Relaxed surfaces of Zr3GeO8 (I-42m)

Miller indices refer to the conventional cell with roughly a = 5.0 Å, c = 10.5 Å. A slab's termination, or an adsorbate's site, needn't be the most stable one. Unless it was free, the lattice is the bulk crystal's, which may come from another functional.

A (001) slab (2 Ge, 16 O and 6 Zr atoms), relaxed in r2SCAN with the first 12 atoms held:
24
Lattice="5.0151 0 0 0 5.0151 0 0 0 24.7468" pbc="T T F"
O 1.166 1.166 6.312
O 3.849 3.849 6.312
Ge 0 0 7.009
Zr 2.508 2.508 7.24
O 3.937 1.078 7.977
O 1.078 3.937 7.977
O 1.546 1.546 8.916
O 3.469 3.469 8.916
Zr 2.508 0 9.804
Zr 0 2.508 9.804
O 4.032 0.983 10.75
O 0.983 4.032 10.75
O 1.425 1.425 11.541
O 3.59 3.59 11.541
Ge 2.508 2.508 12.44
Zr 0 0 12.461
O 3.588 1.427 13.342
O 1.427 3.588 13.342
O 1.001 1.001 14.192
O 4.014 4.014 14.192
Zr 2.508 0 15.077
Zr 0 2.508 15.077
O 3.664 1.351 16.022
O 1.351 3.664 16.022

A (001) slab with OH added as an adsorbate (4 Ge, 1 H, 33 O and 12 Zr atoms, net moment 1 μB), relaxed in r2SCAN with the first 24 atoms held:
50
Lattice="5.0151 5.0151 0 -5.0151 5.0151 0 0 0 24.7468" pbc="T T F"
O 1.166 1.166 6.312
O -1.166 3.849 6.312
O 3.849 3.849 6.312
O 1.166 6.181 6.312
Ge 0 0 7.009
Ge 0 5.015 7.009
Zr -2.508 2.508 7.24
Zr 2.508 2.508 7.24
O -1.078 1.078 7.977
O -3.937 3.937 7.977
O 1.078 3.937 7.977
O -1.078 6.093 7.977
O 1.546 1.546 8.916
O -1.546 3.469 8.916
O 3.469 3.469 8.916
O 1.546 6.561 8.916
Zr 0 2.508 9.804
Zr -2.508 5.015 9.804
Zr 2.508 5.015 9.804
Zr 0 7.523 9.804
O -0.983 0.983 10.75
O -4.032 4.032 10.75
O 0.983 4.032 10.75
O -0.983 5.999 10.75
O 1.402 1.433 11.523
O -1.432 3.6 11.542
O 1.444 6.431 11.504
O 3.587 3.593 11.559
Ge 2.494 2.498 12.418
Zr 0.005 5.043 12.449
Ge 2.51 7.512 12.415
Zr 0 10.006 12.493
O -1.465 6.409 13.296
O 1.41 8.549 13.338
O -1.393 1.476 13.352
O 1.443 3.579 13.36
O 1.03 5.997 14.101
O -0.962 4.077 14.225
O -3.988 6.027 14.156
O -0.938 9.043 14.293
Zr -0.078 2.441 14.986
Zr 2.361 4.827 15.109
Zr -2.29 5.333 15.09
Zr 0.381 7.666 15.169
O 1.305 3.391 16.014
O -1.156 6.653 16.028
O -3.381 3.977 16.057
O 3.8 6.089 16.094
O 1.594 6.299 16.537
H 2.02 6.625 17.336

A (001) slab with OH added as an adsorbate (4 Ge, 1 H, 33 O and 12 Zr atoms, net moment 1 μB), relaxed in r2SCAN with the first 24 atoms held:
50
Lattice="5.0151 5.0151 0 -5.0151 5.0151 0 0 0 24.7468" pbc="T T F"
O 1.166 1.166 6.312
O -1.166 3.849 6.312
O 3.849 3.849 6.312
O 1.166 6.181 6.312
Ge 0 0 7.009
Ge 0 5.015 7.009
Zr -2.508 2.508 7.24
Zr 2.508 2.508 7.24
O -1.078 1.078 7.977
O -3.937 3.937 7.977
O 1.078 3.937 7.977
O -1.078 6.093 7.977
O 1.546 1.546 8.916
O -1.546 3.469 8.916
O 3.469 3.469 8.916
O 1.546 6.561 8.916
Zr 0 2.508 9.804
Zr -2.508 5.015 9.804
Zr 2.508 5.015 9.804
Zr 0 7.523 9.804
O -0.983 0.983 10.75
O -4.032 4.032 10.75
O 0.983 4.032 10.75
O -0.983 5.999 10.75
O -1.422 3.579 11.497
O 3.583 3.61 11.531
O 1.406 6.452 11.547
O -3.577 6.433 11.56
Ge -2.494 2.508 12.408
Ge 2.512 2.524 12.437
Zr 0.013 0.02 12.479
Zr -0.009 5.001 12.457
O 1.41 3.572 13.342
O 3.531 6.386 13.314
O -1.382 6.496 13.33
O -3.555 3.58 13.352
O -1.009 3.965 14.066
O -0.964 9.047 14.155
O -3.991 6.009 14.297
O 0.95 5.976 14.284
Zr -0.229 7.391 15.048
Zr -2.65 4.673 15.104
Zr 2.687 5.206 15.064
Zr 0.203 2.714 15.16
O -1.144 1.425 16.038
O 1.768 3.675 16.009
O 1.125 8.434 16.043
O -1.652 6.294 16.099
O -1.079 4.088 16.532
H -1.246 4.027 17.478

A (001) slab with OH added as an adsorbate (4 Ge, 1 H, 33 O and 12 Zr atoms, net moment 1 μB), relaxed in r2SCAN with the first 24 atoms held:
50
Lattice="5.0151 5.0151 0 -5.0151 5.0151 0 0 0 24.7468" pbc="T T F"
O -1.348 1.348 6.252
O -3.667 3.667 6.252
O 1.348 3.667 6.252
O -1.348 6.363 6.252
Zr 0 2.508 7.199
Zr -2.508 5.015 7.199
Zr 2.508 5.015 7.199
Zr 0 7.523 7.199
O 1.004 1.004 8.09
O -1.004 4.011 8.09
O 4.011 4.011 8.09
O 1.004 6.019 8.09
O -1.427 1.427 8.923
O -3.588 3.588 8.923
O 1.427 3.588 8.923
O -1.427 6.442 8.923
Zr 0 0 9.82
Ge -2.508 2.508 9.82
Ge 2.508 2.508 9.82
Zr 0 5.015 9.82
O 1.439 1.439 10.75
O -1.439 3.577 10.75
O 3.577 3.577 10.75
O 1.439 6.454 10.75
O 0.998 4.028 11.492
O 0.966 9.036 11.499
O -0.923 0.973 11.569
O -0.932 5.989 11.608
Zr -2.54 5 12.4
Zr 2.515 4.988 12.434
Zr 0.098 2.491 12.499
Zr 0.061 7.511 12.513
O -1.395 3.621 13.326
O 1.717 6.639 13.302
O -3.247 6.639 13.356
O -1.415 8.575 13.407
O 1.177 4.03 14.157
O -3.794 4.053 14.199
O -0.846 1.275 14.312
O -0.702 6.292 14.65
Zr -2.333 2.672 14.945
Zr 2.614 2.711 15.154
Ge -4.806 5.15 15.243
Ge 0.283 4.897 15.484
O -1.129 3.901 15.954
O -3.609 6.222 15.958
O 1.22 6.42 15.952
O -0.937 9.08 16.005
O 1.462 3.915 16.644
H 2.082 4.503 17.093

A (001) slab with OH added as an adsorbate (4 Ge, 1 H, 33 O and 12 Zr atoms, net moment 1 μB), relaxed in r2SCAN with the first 24 atoms held:
50
Lattice="5.0151 5.0151 0 -5.0151 5.0151 0 0 0 24.7468" pbc="T T F"
O -1.348 1.348 6.252
O -3.667 3.667 6.252
O 1.348 3.667 6.252
O -1.348 6.363 6.252
Zr 0 2.508 7.199
Zr -2.508 5.015 7.199
Zr 2.508 5.015 7.199
Zr 0 7.523 7.199
O 1.004 1.004 8.09
O -1.004 4.011 8.09
O 4.011 4.011 8.09
O 1.004 6.019 8.09
O -1.427 1.427 8.923
O -3.588 3.588 8.923
O 1.427 3.588 8.923
O -1.427 6.442 8.923
Zr 0 0 9.82
Ge -2.508 2.508 9.82
Ge 2.508 2.508 9.82
Zr 0 5.015 9.82
O 1.439 1.439 10.75
O -1.439 3.577 10.75
O 3.577 3.577 10.75
O 1.439 6.454 10.75
O -0.978 5.994 11.512
O 4.034 5.986 11.532
O 0.953 4.038 11.553
O 0.95 9.058 11.56
Zr -2.488 5.02 12.434
Zr -0.035 2.522 12.482
Zr 2.508 5.015 12.454
Zr -0.042 7.537 12.473
O -1.67 3.397 13.325
O 1.452 6.491 13.343
O 3.369 3.407 13.364
O -3.593 6.431 13.375
O -1.187 5.987 14.228
O 3.818 6.023 14.236
O 0.921 3.806 14.319
O 0.894 8.805 14.369
Zr 2.384 2.387 15.047
Zr 2.387 7.443 15.027
Ge 4.923 5.009 15.218
Ge -0.13 4.942 15.262
O 1.098 6.064 15.928
O 0.994 1.117 15.985
O -1.312 3.778 15.952
O 3.591 4.078 16.013
O -1.476 7.028 16.772
H -1.679 7.432 17.623

A (001) slab (4 Ge, 32 O and 12 Zr atoms), relaxed in r2SCAN with the first 24 atoms held:
48
Lattice="5.0151 5.0151 0 -5.0151 5.0151 0 0 0 24.7468" pbc="T T F"
O 1.166 1.166 6.312
O -1.166 3.849 6.312
O 3.849 3.849 6.312
O 1.166 6.181 6.312
Ge 0 0 7.009
Ge 0 5.015 7.009
Zr -2.508 2.508 7.24
Zr 2.508 2.508 7.24
O -1.078 1.078 7.977
O -3.937 3.937 7.977
O 1.078 3.937 7.977
O -1.078 6.093 7.977
O 1.546 1.546 8.916
O -1.546 3.469 8.916
O 3.469 3.469 8.916
O 1.546 6.561 8.916
Zr 0 2.508 9.804
Zr -2.508 5.015 9.804
Zr 2.508 5.015 9.804
Zr 0 7.523 9.804
O -0.983 0.983 10.75
O -4.032 4.032 10.75
O 0.983 4.032 10.75
O -0.983 5.999 10.75
O 1.406 1.434 11.538
O -1.434 3.609 11.538
O 1.434 6.421 11.538
O -1.406 8.597 11.538
Ge -2.508 2.508 12.413
Ge 2.508 2.508 12.413
Zr 0 0 12.477
Zr 0 5.015 12.477
O -1.389 1.476 13.318
O 1.476 3.626 13.318
O -1.475 6.405 13.318
O 1.39 8.555 13.318
O 0.974 1.01 14.228
O -1.008 4.042 14.228
O 1.01 5.99 14.228
O -0.974 9.021 14.228
Zr -0.288 2.327 15.1
Zr 2.327 4.727 15.1
Zr -2.326 5.305 15.1
Zr 0.289 7.705 15.1
O 1.154 3.405 16.032
O -3.404 3.863 16.033
O 3.405 6.169 16.032
O -1.152 6.626 16.033

A (001) slab (4 Ge, 32 O and 12 Zr atoms), relaxed in HSE06+D4 with the first 24 atoms held:
48
Lattice="5.0151 5.0151 0 -5.0151 5.0151 0 0 0 24.7468" pbc="T T F"
O 1.166 1.166 6.312
O -1.166 3.849 6.312
O 3.849 3.849 6.312
O 1.166 6.181 6.312
Ge 0 0 7.009
Ge 0 5.015 7.009
Zr -2.508 2.508 7.24
Zr 2.508 2.508 7.24
O -1.078 1.078 7.977
O -3.937 3.937 7.977
O 1.078 3.937 7.977
O -1.078 6.093 7.977
O 1.546 1.546 8.916
O -1.546 3.469 8.916
O 3.469 3.469 8.916
O 1.546 6.561 8.916
Zr 0 2.508 9.804
Zr -2.508 5.015 9.804
Zr 2.508 5.015 9.804
Zr 0 7.523 9.804
O -0.983 0.983 10.75
O -4.032 4.032 10.75
O 0.983 4.032 10.75
O -0.983 5.999 10.75
O 1.403 1.435 11.511
O -1.434 3.612 11.511
O 1.435 6.418 11.511
O -1.403 8.596 11.511
Zr 0 0 12.448
Ge -2.508 2.508 12.378
Ge 2.508 2.508 12.378
Zr 0 5.015 12.448
O -1.381 1.482 13.275
O 1.481 3.634 13.275
O -1.481 6.396 13.275
O 1.381 8.549 13.275
O 0.976 1.011 14.178
O -1.01 4.04 14.178
O 1.011 5.991 14.178
O -0.976 9.02 14.178
Zr -0.283 2.33 15.037
Zr 2.329 4.732 15.037
Zr -2.329 5.299 15.037
Zr 0.284 7.702 15.037
O 1.154 3.415 15.954
O -3.415 3.862 15.954
O 3.415 6.169 15.954
O -1.153 6.616 15.954

A (001) slab with OH added as an adsorbate (4 Ge, 1 H, 33 O and 12 Zr atoms, net moment 1 μB), relaxed in HSE06+D4 with the first 24 atoms held:
50
Lattice="5.0151 5.0151 0 -5.0151 5.0151 0 0 0 24.7468" pbc="T T F"
O 1.166 1.166 6.312
O -1.166 3.849 6.312
O 3.849 3.849 6.312
O 1.166 6.181 6.312
Ge 0 0 7.009
Ge 0 5.015 7.009
Zr -2.508 2.508 7.24
Zr 2.508 2.508 7.24
O -1.078 1.078 7.977
O -3.937 3.937 7.977
O 1.078 3.937 7.977
O -1.078 6.093 7.977
O 1.546 1.546 8.916
O -1.546 3.469 8.916
O 3.469 3.469 8.916
O 1.546 6.561 8.916
Zr 0 2.508 9.804
Zr -2.508 5.015 9.804
Zr 2.508 5.015 9.804
Zr 0 7.523 9.804
O -0.983 0.983 10.75
O -4.032 4.032 10.75
O 0.983 4.032 10.75
O -0.983 5.999 10.75
O 1.399 1.434 11.488
O -1.43 3.594 11.515
O 3.585 3.593 11.53
O 1.447 6.429 11.47
Ge 2.494 2.494 12.376
Zr 0.002 5.048 12.413
Ge 2.513 7.505 12.383
Zr 0.001 10 12.467
O -1.474 6.399 13.245
O -1.4 1.476 13.334
O 1.443 3.57 13.323
O 1.409 8.539 13.297
O 1.026 5.994 14.03
O -3.971 6.035 14.094
O -0.957 4.078 14.163
O -0.925 9.047 14.228
Zr -0.003 2.488 14.895
Zr 2.392 4.869 15.027
Zr -2.276 5.335 15.026
Zr 0.397 7.666 15.111
O 1.33 3.452 15.937
O -1.148 6.65 15.939
O -3.396 4.008 15.981
O 3.915 6.065 16.031
O 1.687 6.358 16.396
H 2.096 6.689 17.197

A (001) slab (2 Ge, 16 O and 6 Zr atoms), relaxed in RPBE with the first 8 atoms held:
24
Lattice="5.0778 0 0 0 5.0778 0 0 0 24.9059" pbc="T T F"
Zr 2.539 0 11.109
Zr 0 2.539 11.109
O 4.083 0.995 12.054
O 0.995 4.083 12.054
O 1.445 1.445 12.852
O 3.633 3.633 12.852
Zr 0 0 13.785
Ge 2.539 2.539 13.785
O 1.196 1.196 7.541
O 3.881 3.881 7.541
Ge 0 0 8.236
Zr 2.539 2.539 8.503
O 3.979 1.099 9.22
O 1.099 3.979 9.22
O 1.564 1.564 10.223
O 3.514 3.514 10.223
O 3.646 1.432 14.685
O 1.432 3.646 14.685
O 1.023 1.023 15.577
O 4.054 4.054 15.577
Zr 2.539 0 16.466
Zr 0 2.539 16.466
O 3.714 1.364 17.414
O 1.364 3.714 17.414

A (001) slab with H added as an adsorbate (2 Ge, 1 H, 16 O and 6 Zr atoms, net moment 1 μB), relaxed in RPBE with the first 16 atoms held:
25
Lattice="5.0778 0 0 0 5.0778 0 0 0 24.9059" pbc="T T F"
O 3.714 1.364 6.242
O 1.364 3.714 6.242
Zr 2.539 0 7.19
Zr 0 2.539 7.19
O 1.023 1.023 8.079
O 4.054 4.054 8.079
O 3.646 1.432 8.971
O 1.432 3.646 8.971
Zr 0 0 9.871
Ge 2.539 2.539 9.871
O 1.445 1.445 10.804
O 3.633 3.633 10.804
O 4.083 0.995 11.602
O 0.995 4.083 11.602
Zr 2.539 0 12.547
Zr 0 2.539 12.547
O 1.68 1.682 13.396
O 3.727 3.726 13.506
O 4.23 1.346 14.449
O 1.353 4.237 14.454
Zr 2.671 2.675 15.121
Ge 0.317 0.322 15.502
O 1.492 1.501 16.216
O 3.609 3.587 16.637
H 3.757 3.617 17.59
